Relaxed point defects in Hf2GaN (P63/mmc)

Each is one defect in a periodic cell, named by the atoms that it adds and removes. Nearby atoms may have rearranged, and its site needn't be the most stable one. Unless it was free, the lattice is the bulk crystal's, which may come from another functional.

Pd in place of one Hf atom (Ga18Hf35N18Pd), relaxed in r2SCAN:
72
Lattice="-9.6138 0 0 4.8069 -8.3258 0 0 0 13.8295" pbc="T T T"
N 0 -5.545 0.01
N -4.807 -2.768 0
N -1.597 -2.778 0.01
N 1.597 -2.778 0.01
N -6.403 -0.003 0
N -3.211 -0.003 0
Hf -3.21 -7.398 1.245
Hf 3.21 -7.398 1.245
Hf -4.807 -4.632 1.245
Hf 0 -7.406 1.27
Hf -1.609 -4.629 1.262
Hf 1.609 -4.629 1.262
Hf -6.405 -1.848 1.27
Hf -3.209 -1.848 1.27
Hf 0 -1.843 1.262
Ga 0 -3.7 3.405
Ga -4.807 -6.476 3.454
Ga -1.631 -6.497 3.457
Ga 1.631 -6.497 3.457
Ga -6.376 -3.715 3.457
Ga -3.238 -3.715 3.457
Ga -8.007 -0.889 3.457
Ga -4.807 -0.925 3.459
Ga -1.607 -0.889 3.457
Hf 0 -7.4 5.646
Hf -1.567 -4.605 5.601
Hf 1.567 -4.605 5.601
Hf -6.41 -1.851 5.646
Hf -3.204 -1.851 5.646
Hf 0 -1.891 5.601
Hf -3.236 -7.383 5.683
Hf 3.236 -7.383 5.683
Hf -4.807 -4.662 5.683
N -3.133 -5.509 6.83
N 3.133 -5.509 6.83
N 0 -0.083 6.83
N -1.617 -8.317 6.917
N 1.617 -8.317 6.917
N 0 -5.557 6.9
N -8.006 -2.772 6.9
N -4.807 -2.792 6.917
N -1.607 -2.772 6.9
Hf -1.649 -6.456 8.142
Hf 1.649 -6.456 8.142
Hf -6.402 -3.751 8.142
Hf -3.211 -3.751 8.142
Hf -8.052 -0.894 8.142
Hf -1.562 -0.894 8.142
Hf 0 -3.7 8.155
Hf -4.807 -0.925 8.156
Pd -4.807 -6.476 8.939
Ga -3.049 -7.491 10.389
Ga 3.049 -7.491 10.389
Ga 0 -7.382 10.351
Ga -1.599 -4.623 10.37
Ga 1.599 -4.623 10.37
Ga -4.807 -4.446 10.389
Ga -6.426 -1.86 10.351
Ga -3.188 -1.86 10.351
Ga 0 -1.854 10.37
Hf -4.807 -6.476 12.534
Hf -4.807 -0.925 12.548
Hf -1.596 -6.473 12.575
Hf 1.596 -6.473 12.575
Hf -6.414 -3.696 12.575
Hf -3.199 -3.696 12.575
Hf 0 -3.7 12.571
Hf -8.01 -0.932 12.575
Hf -1.604 -0.932 12.575
N -4.807 -8.321 13.809
N -6.405 -5.553 13.809
N -3.209 -5.553 13.809

Pd in place of one Ga atom (Ga17Hf36N18Pd), relaxed in r2SCAN:
72
Lattice="-9.6138 0 0 4.8069 -8.3258 0 0 0 13.8295" pbc="T T T"
N 1.604 -8.325 0.02
N 0.003 -5.549 0.003
N -8.008 -2.773 0.003
N -4.804 -2.771 0.02
N -1.599 -2.773 0.003
N -6.404 0.001 0.02
Hf -3.218 -7.389 1.226
Hf 3.225 -7.389 1.226
Hf -4.803 -4.643 1.225
Hf 0.003 -7.392 1.284
Hf -1.597 -4.623 1.259
Hf 1.604 -4.623 1.259
Hf -6.412 -1.852 1.284
Hf -3.195 -1.852 1.284
Hf 0.003 -1.85 1.259
Pd -4.802 -6.473 3.459
Ga -1.696 -6.457 3.459
Ga 1.703 -6.457 3.459
Ga -6.372 -3.79 3.459
Ga -3.235 -3.791 3.459
Ga 0.003 -3.699 3.459
Ga -4.803 -0.923 3.459
Ga -8.071 -0.848 3.459
Ga -1.536 -0.848 3.459
Hf 0.003 -7.391 5.633
Hf -6.412 -1.852 5.633
Hf -3.195 -1.852 5.633
Hf -3.218 -7.389 5.692
Hf 3.225 -7.389 5.691
Hf -4.803 -4.643 5.692
Hf -1.597 -4.623 5.658
Hf 1.604 -4.623 5.658
Hf 0.003 -1.85 5.658
N 1.604 -8.325 6.897
N -3.187 -5.54 6.927
N 0.003 -5.549 6.914
N 3.194 -5.54 6.926
N -8.008 -2.773 6.914
N -4.803 -2.771 6.897
N -1.599 -2.773 6.914
N -6.404 0.001 6.897
N 0.003 -0.015 6.926
Hf -4.804 -6.474 8.187
Hf -1.595 -6.477 8.184
Hf 1.602 -6.477 8.184
Hf -6.405 -3.694 8.184
Hf -3.202 -3.693 8.184
Hf 0.003 -3.698 8.177
Hf -8.003 -0.925 8.184
Hf -4.803 -0.923 8.162
Hf -1.603 -0.925 8.184
Ga -3.197 -7.401 10.373
Ga 0.004 -7.41 10.373
Ga 3.204 -7.401 10.373
Ga -4.804 -4.619 10.373
Ga -1.597 -4.623 10.373
Ga 1.604 -4.623 10.373
Ga -6.396 -1.842 10.373
Ga -3.211 -1.842 10.373
Ga 0.003 -1.85 10.373
Hf -4.804 -6.474 12.559
Hf -1.595 -6.477 12.562
Hf 1.602 -6.477 12.562
Hf -6.405 -3.694 12.562
Hf -3.202 -3.694 12.562
Hf 0.003 -3.698 12.57
Hf -8.003 -0.925 12.562
Hf -4.803 -0.923 12.585
Hf -1.603 -0.925 12.562
N -3.187 -5.54 13.82
N 3.194 -5.54 13.82
N 0.003 -0.015 13.82

Pd in place of one N atom (Ga18Hf36N17Pd), relaxed in r2SCAN:
72
Lattice="-9.6138 0 0 4.8069 -8.3258 0 0 0 13.8295" pbc="T T T"
Pd -4.803 -8.324 0.001
N -1.569 -8.324 0.001
N 1.576 -8.324 0.001
N -6.421 -5.522 0.001
N -3.186 -5.522 0.001
N -7.993 -2.799 0.001
N -4.804 -2.773 0.048
N -1.614 -2.799 0.001
Hf 0.003 -7.375 1.268
Hf -4.803 -4.645 1.251
Hf -1.578 -4.635 1.268
Hf 1.585 -4.635 1.268
Hf -6.424 -1.838 1.251
Hf -3.183 -1.838 1.251
Hf -3.019 -7.294 1.404
Hf 3.026 -7.294 1.403
Hf 0.003 -2.059 1.403
Ga -4.803 -6.46 3.488
Ga -1.485 -6.408 3.521
Ga 1.493 -6.409 3.521
Ga 0.003 -3.828 3.521
Ga -6.399 -3.694 3.454
Ga -3.209 -3.694 3.454
Ga -7.996 -0.93 3.488
Ga -4.804 -0.932 3.454
Ga -1.612 -0.93 3.488
Hf -3.2 -7.398 5.642
Hf 3.207 -7.398 5.642
Hf 0.003 -1.849 5.642
Hf 0.003 -7.405 5.68
Hf -4.803 -4.622 5.662
Hf -1.604 -4.62 5.68
Hf 1.611 -4.62 5.68
Hf -6.405 -1.849 5.662
Hf -3.202 -1.849 5.662
N -4.803 -8.324 6.916
N -1.612 -8.324 6.916
N 1.619 -8.324 6.916
N -6.399 -5.56 6.916
N -3.208 -5.56 6.916
N 0.004 -5.549 6.92
N -8.015 -2.762 6.916
N -4.803 -2.773 6.912
N -1.592 -2.762 6.916
Hf -4.803 -6.473 8.19
Hf -1.598 -6.473 8.17
Hf 1.605 -6.473 8.17
Hf -6.411 -3.702 8.152
Hf -3.196 -3.702 8.152
Hf 0.003 -3.7 8.17
Hf -8.007 -0.924 8.19
Hf -4.803 -0.917 8.152
Hf -1.6 -0.924 8.189
Ga -3.189 -7.392 10.344
Ga 3.196 -7.392 10.344
Ga -4.804 -4.492 10.311
Ga -6.292 -1.914 10.311
Ga -3.314 -1.913 10.311
Ga 0.004 -1.862 10.344
Ga 0.003 -7.391 10.378
Ga -1.592 -4.628 10.378
Ga 1.598 -4.628 10.378
Hf -4.804 -6.263 12.429
Hf -7.825 -1.029 12.429
Hf -1.781 -1.028 12.429
Hf -1.617 -6.484 12.581
Hf 1.624 -6.484 12.581
Hf -6.385 -3.686 12.563
Hf -3.222 -3.686 12.564
Hf 0.003 -3.677 12.581
Hf -4.803 -0.947 12.564
N 0.003 -5.549 13.784
